Relaxed point defects in AlTi3N4 (Pm-3m)

Each is one defect in a periodic cell, named by the atoms that it adds and removes. Nearby atoms may have rearranged, and its site needn't be the most stable one. Unless it was free, the lattice is the bulk crystal's, which may come from another functional.

One N vacancy (Al9N35Ti27), relaxed in r2SCAN:
71
Lattice="0 -4.2012 -8.4024 -8.4024 0 4.2012 -4.2012 8.4024 0" pbc="T T T"
Ti -4.218 -2.102 -6.29
N -2.109 -2.093 -6.299
Ti -6.309 -0.007 -6.283
N -4.199 0.008 -6.3
Ti -2.089 -0.017 -6.301
N -6.305 2.104 -6.299
Ti -4.194 2.119 -6.295
N -8.393 4.197 -6.304
Ti -6.278 4.224 -6.313
N -4.191 4.208 -6.302
Ti -6.306 -2.098 -4.261
N -8.396 -2.1 -4.191
N -4.204 -2.103 -4.193
Ti -2.101 -2.101 -4.201
Al -8.403 0.003 -4.187
N -6.301 -0.011 -4.195
Al -4.199 -0.014 -4.202
N -2.103 0.009 -4.197
Ti -10.502 2.112 -4.184
N -8.398 2.099 -4.211
Ti -6.291 2.076 -4.178
N -4.201 2.101 -4.201
Al -12.59 4.2 -4.204
N -10.501 4.209 -4.198
Al -8.403 4.202 -4.2
N -6.3 4.192 -4.205
Al -4.204 4.215 -4.2
Ti -8.462 -2.105 -2.103
N -8.394 -0.003 -2.099
N -4.212 -0.007 -2.1
Ti -2.125 -0.023 -2.09
Ti -6.3 0.059 -2.105
N -10.5 2.092 -2.108
Ti -8.402 2.101 -2.101
N -6.305 2.109 -2.093
Ti -4.208 2.082 -2.107
N -2.098 2.098 -2.104
Ti -10.505 4.142 -2.096
N -8.411 4.204 -2.103
Ti -6.313 4.218 -2.102
N -4.204 4.193 -2.102
Ti -8.343 6.306 -2.098
N -6.294 6.294 -2.104
Ti -4.184 6.303 -2.112
N -8.399 -2.099 -0.008
Al -8.402 -0.001 -0.001
N -6.304 -0.008 -0.003
Al -4.215 0.001 0.003
N -2.101 0 0
Ti -10.514 2.125 -0.023
N -8.406 2.103 0.009
Ti -6.303 2.089 -0.017
N -4.193 2.099 0.002
Ti -2.082 2.094 0.007
N -10.504 4.212 -0.007
Al -8.401 4.199 -0.014
N -6.304 4.199 0.008
Al -4.201 4.201 0
N -8.409 6.301 -0.011
Ti -6.32 6.309 -0.007
N -4.209 6.304 -0.002
Ti -10.498 6.3 0.059
N -8.412 0.004 2.103
Ti -6.302 0 2.101
Ti -8.38 2.111 2.125
N -6.294 2.097 2.092
Ti -10.496 4.208 2.082
N -8.402 4.201 2.101
N -10.511 6.305 2.109
Ti -8.425 6.291 2.076
N -10.501 4.204 4.193
